Relaxed structures from a DFT study of the aqueous cleavage of the Si-Cl bond of Si(OSiH3)(OH)2-Cl (a cluster model of SiO2 with leftover Cl) by acid hydrolysis with H3O⁺; 3 further explicit waters

They can include metastable forms and fragments. Learned potentials proposed many of the starting structures.

The reactants' complex (1 Cl, 14 H, 7 O and 2 Si atoms, charge +1, singlet), relaxed in B3LYP-D4 in a continuum of water:
24
pbc="F F F"
O 1.783 0.869 -0.243
Si 0.473 1.462 0.531
O -0.833 0.648 0.037
O 0.61 1.313 2.122
Si 0.155 1.609 3.685
Cl 0.293 3.472 0.068
O 2.014 -1.509 -1.661
O -1.195 -2.07 0.545
O -1.43 0.201 -2.553
O -0.426 -2.16 -1.894
H 2.653 1.283 -0.126
H -1.068 0.581 -0.926
H 1.292 1.245 4.558
H -1.029 0.78 4.005
H -0.172 3.046 3.833
H 0.589 -1.946 -1.813
H 2.527 -2.142 -1.133
H -2.112 -2.336 0.72
H 1.986 -0.681 -1.128
H -1.188 -1.089 0.591
H -0.94 0.709 -3.221
H -2.365 0.267 -2.807
H -0.845 -1.325 -2.264
H -0.774 -2.225 -0.927

The products' complex (1 Cl, 14 H, 7 O and 2 Si atoms, charge +1, singlet), relaxed in B3LYP-D4 in a continuum of water:
24
pbc="F F F"
O -0.794 2.364 2.329
Si -0.66 1.249 1.156
O 0.356 0.011 1.522
O -2.125 0.632 0.944
Si -3.241 -0.275 0.132
Cl 3.333 0.525 1.4
O 1.366 -1.558 -1.983
O 2.124 0.857 -1.265
O -0.038 1.892 -0.232
O 0.353 -2.232 0.289
H -0.023 2.888 2.595
H 2.651 0.73 -0.392
H -4.506 -0.226 0.895
H -2.751 -1.672 0.036
H -3.433 0.285 -1.226
H 2.089 -2.14 -2.276
H 0.727 -1.542 -2.718
H 0.723 -2.018 -0.643
H 1.872 -0.066 -1.597
H 1.264 1.311 -0.985
H -0.375 2.729 -0.589
H 1.34 0.19 1.603
H 0.302 -1.349 0.815
H -0.552 -2.585 0.188

An intermediate (1 Cl, 14 H, 7 O and 2 Si atoms, charge +1, singlet), relaxed in B3LYP-D4 in a continuum of water:
24
pbc="F F F"
O -0.451 1.12 -2.352
Si -0.865 0.728 -0.809
O -0.091 1.461 0.482
O -1.911 -0.474 -0.468
Si -3.451 -0.798 0.029
Cl -2.515 2.352 -0.757
O 0.893 -1.871 1.44
O 0.494 -0.539 -0.873
O 3.045 0.353 -0.801
O 2.01 0.499 1.606
H -0.946 1.856 -2.74
H -0.52 2.253 0.842
H -3.755 -0.081 1.29
H -4.431 -0.427 -1.016
H -3.513 -2.259 0.266
H 1.696 -0.454 1.726
H 0.123 -2.036 2.01
H 0.547 -1.152 -0.09
H 1.409 -2.695 1.446
H 1.423 -0.21 -1.022
H 3.276 1.193 -1.233
H 3.761 -0.265 -1.021
H 2.6 0.471 0.786
H 1.171 0.975 1.262
